Relaxed structures: Fm-3m CaS(100) on I4mm BaSrTi2O6(110) [perovskite (100)]

2 cells of CaS(100) on 1 of BaSrTi2O6(110), with [010] along [1-11]; the film is strained by −1.4% and −1.9% in the plane and +0.8% along its normal. The learned potential PET-MAD placed the film on the substrate, for up to three pairs of terminations. DFT then relaxed up to 6 Å on each side of the interface, with the rest of the substrate held and the rest of the film rigid, and the same atoms of each slab alone.

The interface (5 Ba, 14 Ca, 30 O, 14 S, 5 Sr and 10 Ti atoms), relaxed in r2SCAN+rVV10:
78
Lattice="5.5915 0 0 -0.0288 5.5914 0 0 0 50.4" pbc="T T F"
O 2.719 0.034 6.628
Ba 2.768 2.816 6.617
O 5.54 2.867 6.628
Sr 0 0.008 6.902
Ti 2.793 0.007 8.525
O 4.146 1.434 8.536
Ti -0.013 2.805 8.524
O 4.117 4.235 8.55
O 1.347 1.451 8.552
O 1.335 4.23 8.568
Ba 5.572 0.024 10.582
O 2.752 0.059 10.555
Sr 2.778 2.807 10.578
O 5.513 2.838 10.555
O 1.331 1.457 12.511
O 4.134 1.45 12.506
Ti -0.013 2.795 12.511
O 1.324 4.246 12.516
O 4.112 4.253 12.511
Ti 2.768 5.59 12.511
O 2.739 0.049 14.483
Sr 5.584 0.007 14.483
Ba 2.758 2.819 14.483
O 5.528 2.852 14.483
O 1.324 4.246 16.45
O 1.331 1.457 16.455
O 4.134 1.45 16.46
Ti -0.013 2.795 16.455
O 4.112 4.253 16.455
Ti 2.768 5.59 16.455
Ba 5.568 0.024 18.427
O 2.747 0.056 18.427
Sr 2.774 2.803 18.427
O 5.521 2.845 18.427
O 1.342 1.483 20.393
O 4.152 1.46 20.39
Ti 5.559 2.756 20.393
O 1.326 4.272 20.406
O 4.103 4.256 20.391
Ti 2.752 5.552 20.394
O 2.759 0.065 22.364
Ba 2.743 2.8 22.372
O 5.524 2.881 22.365
Sr 5.549 5.558 22.369
O 1.202 1.353 24.323
Ti 5.537 2.722 24.322
O 4.242 4.41 24.338
Ti 2.751 5.528 24.323
O 4.049 1.586 24.389
O 1.439 4.187 24.361
Ca 5.559 0.033 26.263
Ca 2.757 2.834 26.364
S 2.756 0.063 26.757
S 5.553 2.859 26.756
S 5.558 0.055 29.43
S 2.75 2.851 29.42
Ca 2.762 0.055 29.518
Ca 5.545 2.85 29.518
S 2.763 0.055 32.321
Ca 5.559 0.055 32.321
Ca 2.749 2.851 32.321
S 5.545 2.851 32.321
Ca 2.763 0.055 35.186
S 5.559 0.055 35.186
S 2.749 2.851 35.186
Ca 5.545 2.851 35.186
S 2.763 0.055 38.05
Ca 5.559 0.055 38.05
Ca 2.749 2.851 38.05
S 5.545 2.851 38.05
Ca 2.77 0.057 40.92
S 5.563 0.057 40.889
S 2.753 2.852 40.889
Ca 5.551 2.853 40.92
Ca 5.563 0.055 43.7
Ca 2.753 2.851 43.7
S 2.768 0.056 43.784
S 5.549 2.852 43.784

The strained slab of Fm-3m CaS(100) alone (14 Ca and 14 S atoms), relaxed in r2SCAN+rVV10:
28
Lattice="5.5915 0 0 -0.0288 5.5914 0 0 0 30.24" pbc="T T F"
S 2.762 0.054 6.522
S 5.544 2.849 6.522
Ca 5.558 0.053 6.617
Ca 2.748 2.849 6.617
Ca 2.762 0.054 9.39
S 5.557 0.054 9.411
S 2.747 2.85 9.411
Ca 5.543 2.85 9.389
S 2.76 0.054 12.255
Ca 5.556 0.054 12.255
Ca 2.746 2.85 12.255
S 5.542 2.85 12.255
Ca 2.76 0.054 15.119
S 5.556 0.054 15.119
S 2.746 2.85 15.119
Ca 5.542 2.85 15.119
S 2.76 0.054 17.984
Ca 5.556 0.054 17.984
Ca 2.746 2.85 17.984
S 5.542 2.85 17.984
S 5.561 0.056 20.822
S 2.75 2.852 20.822
Ca 2.767 0.056 20.853
Ca 5.548 2.852 20.853
Ca 5.561 0.054 23.633
Ca 2.75 2.85 23.633
S 2.765 0.055 23.718
S 5.546 2.851 23.718

The interface (5 Ba, 14 Ca, 30 O, 14 S, 5 Sr and 10 Ti atoms), relaxed in r2SCAN+rVV10:
78
Lattice="5.5915 0 0 -0.0288 5.5914 0 0 0 51.2" pbc="T T F"
O 4.052 1.434 6.822
O 1.283 1.476 6.828
O 1.266 4.208 6.816
O 4.03 4.243 6.834
Ti 2.86 0.03 6.935
Ti 0.057 2.826 6.932
Ba 5.584 0.033 8.735
Sr 2.8 2.828 8.656
O 2.732 0.042 8.793
O 5.501 2.837 8.791
Ti 2.846 0.019 10.786
O 1.295 1.448 10.776
O 4.104 1.436 10.759
Ti 0.034 2.813 10.785
O 1.292 4.233 10.774
O 4.089 4.255 10.765
O 2.739 0.049 12.731
Sr 5.584 0.007 12.731
Ba 2.758 2.819 12.731
O 5.528 2.852 12.731
O 1.331 1.457 14.702
O 4.134 1.45 14.707
Ti -0.013 2.795 14.702
O 1.324 4.246 14.697
O 4.112 4.253 14.702
Ti 2.768 5.59 14.702
Ba 5.568 0.024 16.674
O 2.747 0.056 16.674
Sr 2.774 2.803 16.674
O 5.521 2.845 16.674
O 1.331 1.457 18.646
O 4.134 1.45 18.641
Ti -0.013 2.795 18.646
O 4.112 4.253 18.646
Ti 2.768 5.59 18.646
O 1.324 4.246 18.651
O 2.741 0.045 20.609
Sr 5.579 0.016 20.575
Ba 2.755 2.823 20.582
O 5.531 2.847 20.609
Ti 2.783 0.022 22.622
O 1.343 1.446 22.579
O 4.141 1.439 22.577
Ti 5.563 2.817 22.622
O 1.335 4.23 22.581
O 4.122 4.24 22.578
Sr 2.757 2.825 24.292
Ba 5.562 0.032 24.422
O 2.756 0.046 24.572
O 5.525 2.834 24.572
Ca 2.755 0.039 27.128
Ca 5.534 2.834 27.127
S 2.738 2.835 27.196
S 5.55 0.039 27.383
S 2.753 0.039 30.056
Ca 5.549 0.038 30.131
Ca 2.738 2.834 30.072
S 5.534 2.834 30.056
Ca 2.752 0.038 32.93
S 5.548 0.038 32.93
S 2.738 2.834 32.93
Ca 5.534 2.834 32.93
S 2.752 0.038 35.795
Ca 5.548 0.038 35.795
Ca 2.738 2.834 35.795
S 5.534 2.834 35.795
Ca 2.752 0.038 38.659
S 5.548 0.038 38.659
S 2.738 2.834 38.659
Ca 5.534 2.834 38.659
S 2.757 0.04 41.498
Ca 5.555 0.04 41.529
Ca 2.744 2.836 41.529
S 5.538 2.836 41.498
Ca 2.757 0.038 44.309
Ca 5.538 2.834 44.309
S 5.553 0.04 44.394
S 2.742 2.835 44.394
